Relaxed surfaces of IrAlY2H12 (R3m)

Miller indices refer to the conventional cell with roughly a = 4.9 Å, c = 23.9 Å. A slab's termination, or an adsorbate's site, needn't be the most stable one. Unless it was free, the lattice is the bulk crystal's, which may come from another functional.

A (11-20) slab (5 Al, 60 H, 5 Ir and 10 Y atoms), relaxed in r2SCAN:
80
Lattice="8.2846 0 0 -2.8171 7.879 0 0 0 27.3838" pbc="T T F"
H 5.036 0.984 7.619
H 6.3 3.015 7.706
H -0.707 4.823 7.731
H 0.698 6.651 7.666
Al 4.031 0.067 8.584
H 5.622 4.852 8.819
H 2.678 6.935 8.849
H 2.697 1.006 8.939
H 0.044 2.909 8.879
Ir -1.325 3.889 8.933
Y 6.713 1.08 9.08
Y 1.233 5.089 9.131
H 4.762 0.98 9.958
H 0.622 6.975 9.99
H 0.656 0.955 10.071
H 1.995 3.004 10.071
H 6.182 2.968 10.114
H -0.729 4.906 10.141
H 3.401 4.893 10.062
H 4.778 6.922 10.079
Y 2.83 0.934 11.172
Y 5.49 4.912 11.243
H -1.463 6.916 11.232
H 6.932 0.964 11.332
H 4.091 2.916 11.274
Al 2.726 3.909 11.304
H 1.371 4.985 11.314
Ir -2.812 7.871 11.264
H 0.709 0.933 12.436
H 4.839 0.976 12.477
H 1.99 3.03 12.537
H 6.194 2.977 12.52
H -0.736 4.905 12.521
H 3.44 4.917 12.476
H 0.593 6.937 12.466
H 4.83 6.912 12.458
Al 4.084 0.031 13.692
H 2.743 1.041 13.692
Y 6.888 0.981 13.692
H -0.054 2.973 13.692
Ir 6.873 3.939 13.692
Y 1.384 4.936 13.692
H 5.525 4.905 13.692
H 2.661 6.9 13.692
H 1.99 3.03 14.847
H 0.709 0.933 14.948
H 4.839 0.976 14.907
H 6.194 2.977 14.864
H -0.736 4.905 14.863
H 3.44 4.917 14.908
H 0.593 6.937 14.918
H 4.83 6.912 14.926
H 6.932 0.964 16.052
H 4.091 2.916 16.109
Al 2.726 3.909 16.08
Y 5.49 4.912 16.14
H 1.371 4.985 16.069
Ir -2.812 7.871 16.12
Y 2.83 0.934 16.211
H -1.463 6.916 16.152
H -0.729 4.906 17.243
H 0.656 0.955 17.312
H 1.995 3.004 17.313
H 6.182 2.968 17.269
H 3.401 4.893 17.322
H 4.778 6.922 17.305
H 4.762 0.98 17.426
H 0.622 6.975 17.394
Y 6.713 1.08 18.304
Y 1.233 5.089 18.253
H 2.697 1.006 18.444
H 0.044 2.909 18.505
Ir -1.325 3.889 18.451
H 2.678 6.935 18.534
H 5.622 4.852 18.565
Al 4.031 0.067 18.799
H 6.3 3.015 19.678
H -0.707 4.823 19.653
H 0.698 6.651 19.718
H 5.036 0.984 19.765

A (11-20) slab (5 Al, 60 H, 5 Ir and 10 Y atoms), relaxed in r2SCAN with the first 32 atoms held:
80
Lattice="8.2846 0 0 -2.8171 7.879 0 0 0 26.2004" pbc="T T F"
H 6.212 2.979 11.244
H -0.73 4.904 11.242
H 0.679 0.964 11.304
H 4.82 0.98 11.268
H 2.038 2.948 11.27
H 3.412 4.919 11.278
H 0.629 6.888 11.276
H 4.804 6.919 11.302
Ir 0.005 0.002 12.481
Y 2.793 0.999 12.481
H 6.933 0.963 12.481
H 4.113 2.958 12.481
Al 2.711 3.931 12.481
H 1.331 4.923 12.481
Y 5.484 4.923 12.481
H -1.452 6.924 12.481
H 0.679 0.964 13.658
H 4.82 0.98 13.694
H 2.038 2.948 13.692
H 6.212 2.979 13.717
H -0.73 4.904 13.719
H 3.412 4.919 13.684
H 0.629 6.888 13.685
H 4.804 6.919 13.66
H 2.74 0.984 14.896
Y 6.892 0.983 14.896
H -0.044 2.984 14.896
Ir -1.403 3.941 14.896
Y 1.384 4.938 14.896
H 5.525 4.902 14.896
H 2.705 6.897 14.896
Al 1.303 7.871 14.896
H 0.914 0.886 6.34
H -1.85 6.505 6.904
Al 2.377 4.343 7.241
Ir 0.211 0.003 7.556
H 4.063 2.975 7.634
H 7.71 1.415 7.862
Y 5.232 4.867 7.909
H 1.135 5.251 7.929
Y 2.516 1.211 7.986
H 1.755 3.185 8.408
H 3.226 4.922 8.669
H 4.844 6.967 8.72
H 4.871 0.981 8.864
H 6.16 2.967 8.912
H -0.794 4.912 8.87
H 0.474 7.062 8.87
Y 6.962 0.938 9.974
H -0.071 2.991 10.049
Y 1.333 4.959 10.039
H 2.68 6.869 10.002
Al 4.145 0.011 10.066
Ir 6.858 3.942 10.072
H 5.5 4.909 10.139
H 2.764 1.07 10.173
H 0.64 1.004 16.045
H 4.792 0.999 16.109
H 2.027 3.035 16.136
H 6.213 2.993 16.091
H -0.747 4.9 16.085
H 0.61 6.929 16.115
H 4.75 6.935 16.058
H 3.353 4.938 16.16
Y 2.618 1.175 17.062
Y 5.287 5.033 17.1
H 1.259 4.974 17.152
Ir -2.766 7.853 17.242
H 4.065 3.023 17.309
H -1.393 6.878 17.277
H 6.993 0.932 17.353
Al 2.587 4.041 17.513
H 0.671 0.909 18.448
H 4.598 0.385 18.473
H 2.066 2.765 18.467
H 3.578 4.96 18.503
H 4.863 6.965 18.464
H 6.723 3.508 18.616
H 4.06 0.36 18.999
H 6.408 3.937 19.146

A (01-15) slab (4 Al, 48 H, 4 Ir and 8 Y atoms), relaxed in r2SCAN with the first 25 atoms held:
64
Lattice="4.8309 0 0 2.4155 10.4631 0 0 0 28.52" pbc="T T F"
Ir 4.831 4.202 11.913
Y 2.415 2.537 12.296
H 4.831 2.583 12.292
H 3.626 7.763 12.288
H 6.035 7.763 12.288
H 1.177 4.463 13.058
H 3.654 4.463 13.058
H 2.415 9.682 13.078
Al 2.415 8.017 13.452
H 1.236 1.156 13.889
H 3.594 1.156 13.889
H 2.415 6.365 13.852
Y 4.831 6.409 13.886
H 3.618 8.294 14.632
H 6.044 8.294 14.632
H 2.415 3.033 14.657
Ir 2.415 1.413 15.032
H 1.211 4.975 15.407
H 3.62 4.975 15.407
Y 2.415 10.212 15.415
H 4.831 10.258 15.411
H 1.238 1.675 16.177
H 3.592 1.675 16.177
H 4.831 6.894 16.198
Al 4.831 5.229 16.572
H 3.532 6.761 7.686
H 6.13 6.761 7.686
H 2.415 8.557 8.365
Ir 2.415 6.996 8.879
H 1.095 0.167 9.234
H 3.736 0.167 9.234
H 2.415 5.337 9.235
Y 4.831 5.639 9.306
H 3.606 7.386 10.002
H 6.056 7.386 10.002
Al 2.415 0.539 10.176
H 2.415 2.223 10.165
Y 2.415 9.399 10.58
H 1.14 3.933 10.747
H 3.691 3.933 10.747
H 4.831 9.334 10.714
H 1.26 0.742 11.536
H 3.571 0.742 11.536
H 4.831 5.84 11.587
Y 2.415 3.571 16.923
H 4.831 3.619 17.059
H 3.54 8.843 17.093
H 6.122 8.843 17.093
H 4.831 0.178 17.817
H 3.677 5.641 17.788
H 5.984 5.641 17.788
Y 4.831 7.472 18.264
Ir 2.415 9.053 18.304
H 1.241 2.256 18.586
H 3.59 2.256 18.586
H 2.415 7.433 18.717
H 2.415 4.198 19.174
H 3.594 9.323 19.452
H 6.068 9.323 19.452
Y 4.831 1.094 19.848
Al 2.415 2.683 19.848
H 2.415 0.881 20.101
H 1.108 2.637 20.899
H 3.723 2.637 20.899

A (01-18) slab (5 Al, 60 H, 5 Ir and 10 Y atoms), relaxed in r2SCAN with the first 40 atoms held:
80
Lattice="4.8309 0 0 0 13.6134 0 0 0 29.6459" pbc="T T F"
H 1.213 3.161 12.406
H 3.618 3.161 12.406
H 1.179 6.568 12.445
H 3.652 6.568 12.445
H 1.238 9.977 12.394
H 3.592 9.977 12.394
H 1.211 13.366 12.401
H 3.62 13.366 12.401
H 0 1.44 13.61
Y 2.415 4.849 13.608
H 0 4.894 13.615
Ir 0 6.557 13.617
H 0 8.219 13.623
H 0 11.647 13.603
Y 2.415 11.682 13.646
Al 0 13.346 13.592
H 1.236 3.139 14.842
H 3.594 3.139 14.842
H 1.177 6.549 14.791
H 3.654 6.549 14.791
H 1.205 9.937 14.798
H 3.626 9.937 14.798
H 1.203 13.346 14.804
H 3.628 13.346 14.804
Y 0 1.42 16.006
H 2.415 1.465 16.012
Ir 2.415 3.128 16.014
H 2.415 4.791 16.021
H 2.415 8.218 16
Y 0 8.253 16.043
Al 2.415 9.917 15.99
H 2.415 11.624 16.007
H 1.238 3.12 17.189
H 3.592 3.12 17.189
H 1.211 6.509 17.196
H 3.62 6.509 17.196
H 1.213 9.917 17.201
H 3.618 9.917 17.201
H 1.179 13.324 17.24
H 3.652 13.324 17.24
H 1.126 13.414 7.645
H 3.705 13.414 7.645
H 0 1.371 8.743
H 0 11.644 8.82
Ir 0 13.358 8.86
Y 2.415 12.01 9
H 1.253 9.901 10.007
H 3.578 9.901 10.007
H 1.099 3.165 10.062
H 3.732 3.165 10.062
H 1.172 13.5 10.051
H 3.659 13.5 10.051
Al 2.415 3.308 11.076
H 2.415 1.565 11.202
Y 0 1.699 11.189
H 2.415 8.218 11.174
Ir 2.415 9.893 11.192
H 2.415 11.547 11.252
H 2.415 4.974 11.421
Y 0 8.334 11.445
H 0 8.311 18.175
Y 2.415 11.68 18.17
H 0 1.243 18.405
H 0 4.896 18.429
H 0 11.527 18.428
Ir 0 13.2 18.437
Y 2.415 5.003 18.458
Al 0 6.636 18.521
H 1.313 6.53 19.535
H 3.518 6.53 19.535
H 1.17 13.188 19.619
H 3.661 13.188 19.619
H 1.225 3.083 19.671
H 3.605 3.083 19.671
Y 0 1.689 20.635
H 2.415 4.851 20.704
H 2.415 1.372 20.784
Al 2.415 3.227 20.972
H 1.12 2.889 21.996
H 3.711 2.889 21.996

A (11-23) slab (5 Al, 60 H, 5 Ir and 10 Y atoms), relaxed in r2SCAN with the first 32 atoms held:
80
Lattice="8.2846 0 0 1.4085 8.248 0 0 0 27.9542" pbc="T T F"
H 7.505 0.137 12.225
Y 8.26 4.248 12.242
H 4.116 4.266 12.21
H 3.395 0.144 12.265
Al 1.303 6.851 12.511
H 5.424 1.178 12.832
H 2.003 5.323 12.804
H 6.146 5.299 12.774
H 3.395 2.216 13.391
H 7.505 2.253 13.376
Y 4.075 6.378 13.382
H 8.208 6.378 13.382
Ir 4.064 0.721 13.673
H 1.296 3.313 13.963
H 2.003 7.436 13.953
H 6.146 7.475 13.957
Y 6.852 0.245 14.549
H 2.707 0.262 14.517
H 7.505 4.381 14.533
H 3.395 4.389 14.572
Al 8.179 2.848 14.818
H 0.595 1.319 15.112
H 4.738 1.295 15.081
H 5.424 5.422 15.14
Y 2.667 2.374 15.689
H 6.799 2.374 15.689
H 3.395 6.46 15.698
H 7.505 6.498 15.683
Ir 4.064 4.965 15.981
H 0.595 3.432 16.261
H 4.738 3.471 16.264
H 1.296 7.557 16.27
H 6.117 8.122 7.746
H 6.728 0.792 8.196
H 0.54 1.863 8.802
H 4.877 1.92 8.773
H 3.045 7.195 9.017
Y 5.11 6.539 9.103
Ir 5.451 0.415 9.152
H 2.781 3.131 9.399
H 7.542 7.148 9.395
H 4.75 4.293 9.912
Y 8.258 0.175 10.031
Al 1.272 2.771 10.018
H 4.111 0.11 10.132
H 8.733 4.216 10.094
H 6.175 1.099 10.483
H 1.994 1.189 10.474
H 6.766 5.313 10.501
Y 3.978 2.194 10.997
H 8.24 2.147 11.054
H 8.938 6.245 11.08
H 4.738 6.31 11.228
Ir 5.44 4.798 11.351
H 6.137 3.313 11.496
H 1.952 3.244 11.597
H 2.73 7.334 11.696
H 1.973 0.386 16.807
H 2.715 4.503 16.849
H 6.133 0.362 16.881
Y 6.878 4.458 16.863
Al 8.181 7.05 17.148
H 4.035 1.398 17.367
H 4.74 5.532 17.398
H 8.934 5.556 17.435
Y 2.699 6.753 17.764
H 6.059 2.478 17.931
H 2.031 2.343 18.072
H 6.837 6.605 18.059
Ir 2.703 0.858 18.248
H 8.069 3.585 18.51
H 4.775 7.58 18.587
H 8.935 7.618 18.601
Y 5.408 0.644 18.941
H 1.365 0.48 19.13
H 6.116 4.601 19.147
Al 6.717 3.065 19.363
H 3.296 1.449 19.669
H 7.329 1.549 19.754
H 5.32 2.455 20.151
